Relaxed crystal structures

SmNiGa (Pnma), relaxed in r2SCAN:
{"group": "Pnma", "cell": {"a": 7.031, "b": 4.397, "c": 7.164}, "sites": [["Sm", "4c", 0.0259, 0.25, 0.1944], ["Ni", "4c", 0.3057, 0.25, 0.9123], ["Ga", "4c", 0.1768, 0.25, 0.586]]}

CeNiGa (Pnma), relaxed in r2SCAN:
{"group": "Pnma", "cell": {"a": 7.371, "b": 4.496, "c": 6.643}, "sites": [["Ce", "4c", 0.0317, 0.25, 0.1735], ["Ni", "4c", 0.3365, 0.25, 0.9186], ["Ga", "4c", 0.1747, 0.25, 0.6015]]}

TbNiZn (Pnma), relaxed in r2SCAN:
{"group": "Pnma", "cell": {"a": 6.707, "b": 3.981, "c": 7.856}, "sites": [["Tb", "4c", 0.0422, 0.25, 0.185], ["Ni", "4c", 0.2607, 0.25, 0.8778], ["Zn", "4c", 0.1374, 0.25, 0.5603]]}

LaNiCu (Pnma), relaxed in r2SCAN:
{"group": "Pnma", "cell": {"a": 6.932, "b": 3.993, "c": 8.067}, "sites": [["La", "4c", 0.0519, 0.25, 0.1888], ["Ni", "4c", 0.2615, 0.25, 0.8871], ["Cu", "4c", 0.119, 0.25, 0.5532]]}

ThNiCu (Pnma), relaxed in PBEsol:
{"group": "Pnma", "cell": {"a": 6.824, "b": 3.855, "c": 7.958}, "sites": [["Th", "4c", 0.0565, 0.25, 0.1901], ["Ni", "4c", 0.2434, 0.25, 0.8776], ["Cu", "4c", 0.1193, 0.25, 0.5571]]}

LaNiAl (Pnma), relaxed in r2SCAN:
{"group": "Pnma", "cell": {"a": 7.071, "b": 4.44, "c": 7.611}, "sites": [["La", "4c", 0.0576, 0.25, 0.162], ["Ni", "4c", 0.2854, 0.25, 0.8726], ["Al", "4c", 0.1241, 0.25, 0.5621]]}

LaNiIn (Pnma), relaxed in PBEsol:
{"group": "Pnma", "cell": {"a": 7.11, "b": 4.506, "c": 8.021}, "sites": [["La", "4c", 0.0461, 0.25, 0.1715], ["Ni", "4c", 0.2638, 0.25, 0.8814], ["In", "4c", 0.1386, 0.25, 0.5639]]}

LaNiGa (Pnma), relaxed in PBEsol:
{"group": "Pnma", "cell": {"a": 7.427, "b": 4.547, "c": 6.698}, "sites": [["La", "4c", 0.0334, 0.25, 0.1746], ["Ni", "4c", 0.3442, 0.25, 0.9193], ["Ga", "4c", 0.1762, 0.25, 0.6048]]}

LiLaNi (Pnma), relaxed in PBEsol:
{"group": "Pnma", "cell": {"a": 7.043, "b": 3.851, "c": 8.649}, "sites": [["La", "4c", 0.0504, 0.25, 0.1839], ["Ni", "4c", 0.2374, 0.25, 0.8676], ["Li", "4c", 0.1241, 0.25, 0.5478]]}

LiLaNi (Pnma), relaxed in r2SCAN:
{"group": "Pnma", "cell": {"a": 7.14, "b": 3.877, "c": 8.887}, "sites": [["La", "4c", 0.0458, 0.25, 0.1864], ["Ni", "4c", 0.2386, 0.25, 0.8635], ["Li", "4c", 0.1277, 0.25, 0.5455]]}

CeNiCu (Pnma), relaxed in PBEsol:
{"group": "Pnma", "cell": {"a": 6.594, "b": 3.87, "c": 7.743}, "sites": [["Ce", "4c", 0.0558, 0.25, 0.1869], ["Ni", "4c", 0.2449, 0.25, 0.8755], ["Cu", "4c", 0.1191, 0.25, 0.5562]]}

AcNiZn (Pnma), relaxed in r2SCAN:
{"group": "Pnma", "cell": {"a": 7.224, "b": 4.056, "c": 8.902}, "sites": [["Ac", "4c", 0.0416, 0.25, 0.1876], ["Ni", "4c", 0.2748, 0.25, 0.9045], ["Zn", "4c", 0.1241, 0.25, 0.5443]]}
